Relaxed crystal structures

ZnBeSe2 (R3m), relaxed in r2SCAN+rVV10:
{"group": "R3m", "cell": {"a": 3.816, "c": 18.786}, "sites": [["Zn", "3a", 0, 0, 0], ["Be", "3a", 0, 0, 0.4989], ["Se", "3a", 0, 0, 0.1292], ["Se", "3a", 0, 0, 0.6168]]}

LiAlSe2 (P-4m2), relaxed in r2SCAN+rVV10:
{"group": "P-4m2", "cell": {"a": 3.879, "c": 6.001}, "sites": [["Al", "1a", 0, 0, 0], ["Li", "1c", 0.5, 0.5, 0.5], ["Se", "2g", 0, 0.5, 0.2366]]}

MgBeSe2 (P-4m2), relaxed in r2SCAN+rVV10:
{"group": "P-4m2", "cell": {"a": 3.857, "c": 5.722}, "sites": [["Be", "1a", 0, 0, 0], ["Mg", "1c", 0.5, 0.5, 0.5], ["Se", "2g", 0, 0.5, 0.2135]]}
